Relaxed structures from a DFT study of these cases:
- MoO2Cl2 adsorbed on a full inhibitor layer of pyridine (bound by pyridine → C5H4N* + ½ H2; 4.7 per nm²) on bare W(110)
- the reaction MoO2Cl2 → MoOCl2* + O* at a full inhibitor layer of pyridine (bound by pyridine → C5H4N* + ½ H2; 4.7 per nm²) on bare W(110)
- the reaction MoO2Cl2 → MoO2Cl2* (between the inhibitors) at a full inhibitor layer of pyridine (bound by pyridine → C5H4N* + ½ H2; 4.7 per nm²) on bare W(110)
- the reaction MoO2Cl2 → MoO2Cl* + Cl* at a full inhibitor layer of pyridine (bound by pyridine → C5H4N* + ½ H2; 4.7 per nm²) on bare W(110)
- MoO2Cl2 adsorbed on a full inhibitor layer of pyridine (bound by pyridine → C5H4N* + ½ H2; 4.7 per nm²), less one molecule per cell, on bare W(110)
- the reaction [C5H4N]* + MoO2Cl2 → Cl* + [C5H4N]MoO2Cl* at a full inhibitor layer of pyridine (bound by pyridine → C5H4N* + ½ H2; 4.7 per nm²), less one molecule per cell, on bare W(110)
- the reaction MoO2Cl2 → MoOCl2* + O* at a full inhibitor layer of pyridine (bound by pyridine → C5H4N* + ½ H2; 4.7 per nm²), less one molecule per cell, on bare W(110)
- the reaction MoO2Cl2 → MoO2Cl2* (between the inhibitors) at a full inhibitor layer of pyridine (bound by pyridine → C5H4N* + ½ H2; 4.7 per nm²), less one molecule per cell, on bare W(110)

They can include metastable forms and reference structures, such as a clean host or a free molecule. Learned potentials proposed many of the starting structures, and made any amorphous part.

A slab (C30H24N6W84), relaxed in r2SCAN+rVV10 with the first 42 atoms held:
144
Lattice="12.9382 0 0 -5.9863 11.47 0 0 0 25" pbc="T T F"
W 3.862 0.273 6
W 11.586 0.819 6
W 6.373 1.365 6
W 1.159 1.912 6
W 8.883 2.458 6
W 3.669 3.004 6
W -1.545 3.55 6
W 6.179 4.096 6
W 0.965 4.643 6
W 8.69 5.189 6
W 3.476 5.735 6
W -1.738 6.281 6
W 5.986 6.827 6
W 0.772 7.374 6
W 8.497 7.92 6
W 3.283 8.466 6
W -1.931 9.012 6
W 5.793 9.558 6
W 0.579 10.104 6
W -4.635 10.651 6
W 3.09 11.197 6
W 0 0 8.235
W 7.724 0.546 8.235
W 2.51 1.092 8.235
W 10.235 1.639 8.235
W 5.021 2.185 8.235
W -0.193 2.731 8.235
W 7.531 3.277 8.235
W 2.317 3.823 8.235
W 10.042 4.37 8.235
W 4.828 4.916 8.235
W -0.386 5.462 8.235
W 7.338 6.008 8.235
W 2.124 6.554 8.235
W -3.09 7.101 8.235
W 4.635 7.647 8.235
W -0.579 8.193 8.235
W 7.145 8.739 8.235
W 1.931 9.285 8.235
W -3.283 9.832 8.235
W 4.441 10.378 8.235
W -0.772 10.924 8.235
W 8.476 7.921 10.447
W 3.882 0.273 10.459
W 11.589 0.829 10.476
W 6.379 1.365 10.488
W 1.157 1.912 10.464
W 8.888 2.459 10.478
W 3.682 3.002 10.463
W -1.546 3.568 10.465
W 6.201 4.088 10.457
W 0.971 4.641 10.461
W 8.699 5.202 10.497
W 3.475 5.731 10.5
W -1.73 6.275 10.479
W 5.978 6.816 10.484
W 0.747 7.385 10.459
W 3.27 8.45 10.501
W -1.944 9.009 10.487
W 5.751 9.559 10.451
W 0.562 10.111 10.464
W -4.628 10.66 10.474
W 3.079 11.182 10.466
W 10.234 1.642 12.611
W -0.364 5.494 12.642
W 7.14 8.779 12.586
W -0.762 10.903 12.635
W 7.774 0.566 12.657
W 2.526 1.08 12.653
W 5.014 2.244 12.655
W -0.155 2.723 12.69
W 7.536 3.284 12.671
W 2.329 3.842 12.727
W 10.052 4.317 12.676
W 4.848 4.949 12.688
W 7.367 5.97 12.687
W 2.111 6.529 12.692
W -3.11 7.168 12.696
W -0.557 8.197 12.664
W 1.918 9.268 12.657
W -3.251 9.834 12.655
W 4.464 10.425 12.652
W 6.93 11.433 12.722
W 4.661 7.664 12.761
N 5.865 0.732 14.275
C 6.746 1.878 14.255
C -1.632 6.68 14.259
C 8.419 8.385 14.264
C 0.75 1.125 14.361
N -1.901 5.263 14.369
N 8.348 6.937 14.363
C 3.05 9.637 14.444
C 4.338 6.034 14.512
N 4.339 9.084 14.453
N 3.04 6.535 14.585
N 0.079 2.335 14.708
C 2.149 1.016 14.808
C 2.943 2.208 14.834
C 0.859 3.486 14.8
C 2.289 3.497 14.906
H 0.358 4.361 15.192
H 2.531 0.137 15.306
H 3.943 2.169 15.256
C -1.194 7.351 15.448
H -1.042 8.427 15.391
H 6.152 8.835 15.444
H -1.236 10.87 15.433
C 5.415 0.254 15.505
C 7.138 2.397 15.538
H 7.857 3.209 15.529
H 2.753 4.277 15.494
C -4.332 9.099 15.493
C 5.163 9.259 15.542
H -4.427 10.174 15.451
H 10.892 3.602 15.613
C -1.792 4.657 15.606
H 8.422 5.261 15.584
C 8.488 6.342 15.601
C 2.636 10.325 15.621
H 1.641 10.751 15.63
H 6.068 5.521 15.671
C 5.051 5.889 15.725
H 1.51 7.336 15.727
C 2.501 6.902 15.777
C -1.027 6.694 16.634
C 5.766 0.807 16.692
C 6.666 1.907 16.717
C -1.352 5.316 16.714
C 8.646 7.048 16.749
C -4.24 8.468 16.701
C 4.744 9.885 16.677
C 3.44 10.423 16.724
C 4.464 6.161 16.942
C 3.165 6.696 16.96
H -0.702 7.232 17.518
H 5.423 9.965 17.516
H 5.367 0.384 17.605
H -4.176 9.045 17.616
H 3.087 10.933 17.614
H 6.983 2.335 17.66
H -1.283 4.777 17.65
H 8.724 6.516 17.688
H 5.006 5.995 17.866
H 2.68 6.965 17.89
